Relaxed crystal structures

NaCuF3 (Pnma), relaxed in r2SCAN:
{"group": "Pnma", "cell": {"a": 5.593, "b": 7.486, "c": 5.518}, "sites": [["Cu", "4a", 0, 0, 0], ["Na", "4c", 0.0547, 0.25, 0.5109], ["F", "4c", 0.4579, 0.25, 0.3989], ["F", "8d", 0.2177, 0.5549, 0.3296]]}

NaAgF3 (Pnma), relaxed in r2SCAN:
{"group": "Pnma", "cell": {"a": 6.179, "b": 7.848, "c": 5.692}, "sites": [["Ag", "4a", 0, 0, 0], ["Na", "4c", 0.0699, 0.25, 0.508], ["F", "4c", 0.4235, 0.25, 0.3641], ["F", "8d", 0.1574, 0.562, 0.3086]]}

LiAgF3 (Pnma), relaxed in r2SCAN:
{"group": "Pnma", "cell": {"a": 5.953, "b": 9.028, "c": 4.876}, "sites": [["Ag", "4a", 0, 0, 0], ["Li", "4c", 0.8529, 0.25, 0.4535], ["F", "4c", 0.0641, 0.25, 0.1874], ["F", "8d", 0.1847, 0.5791, 0.3278]]}

AgHF3 (Pnma), relaxed in r2SCAN:
{"group": "Pnma", "cell": {"a": 5.689, "b": 8.81, "c": 4.741}, "sites": [["Ag", "4a", 0, 0, 0], ["H", "4c", 0.9759, 0.25, 0.4656], ["F", "4c", 1.0852, 0.25, 0.3152], ["F", "8d", 0.1902, 0.5908, 0.3358]]}

AgHCl3 (Pnma), relaxed in PBEsol:
{"group": "Pnma", "cell": {"a": 6.806, "b": 11.188, "c": 5.535}, "sites": [["Ag", "4a", 0, 0, 0], ["H", "4c", 0.9387, 0.25, 0.4406], ["Cl", "4c", 0.0271, 0.25, 0.2301], ["Cl", "8d", 0.226, 0.5902, 0.2855]]}

AgHCl3 (Pnma), relaxed in r2SCAN:
{"group": "Pnma", "cell": {"a": 6.902, "b": 11.467, "c": 5.586}, "sites": [["Ag", "4a", 0, 0, 0], ["H", "4c", 0.9532, 0.25, 0.4375], ["Cl", "4c", 0.0371, 0.25, 0.2308], ["Cl", "8d", 0.2249, 0.5882, 0.287]]}

CuHCl2F (Pnma), relaxed in PBEsol:
{"group": "Pnma", "cell": {"a": 6.1, "b": 10.327, "c": 5.205}, "sites": [["Cu", "4a", 0, 0, 0], ["H", "4c", 0.9355, 0.25, 0.3761], ["F", "4c", -0.0027, 0.25, 0.2083], ["Cl", "8d", 0.1977, 0.5858, 0.3224]]}

AgN2Cl2 (Pnma), relaxed in PBEsol:
{"group": "Pnma", "cell": {"a": 6.496, "b": 20.28, "c": 4.096}, "sites": [["Ag", "4a", 0, 0, 0], ["N", "4c", 0.0809, 0.25, 0.6068], ["N", "4c", 0.1832, 0.25, 0.3929], ["Cl", "8d", 0.1941, 0.5661, 0.3893]]}

CuHBr2F (Pnma), relaxed in PBEsol:
{"group": "Pnma", "cell": {"a": 6.443, "b": 11.361, "c": 5.267}, "sites": [["Cu", "4a", 0, 0, 0], ["H", "4c", 0.9449, 0.25, 0.3662], ["F", "4c", 1.0155, 0.25, 0.2079], ["Br", "8d", 0.2021, 0.5947, 0.3181]]}

CuHCl2F (Pnma), relaxed in r2SCAN:
{"group": "Pnma", "cell": {"a": 5.913, "b": 16.394, "c": 3.732}, "sites": [["Cu", "4a", 0, 0, 0], ["H", "4c", 0.8598, 0.25, 0.2386], ["F", "4c", 0.0085, 0.25, 0.1553], ["Cl", "8d", 0.1906, 0.5805, 0.4153]]}
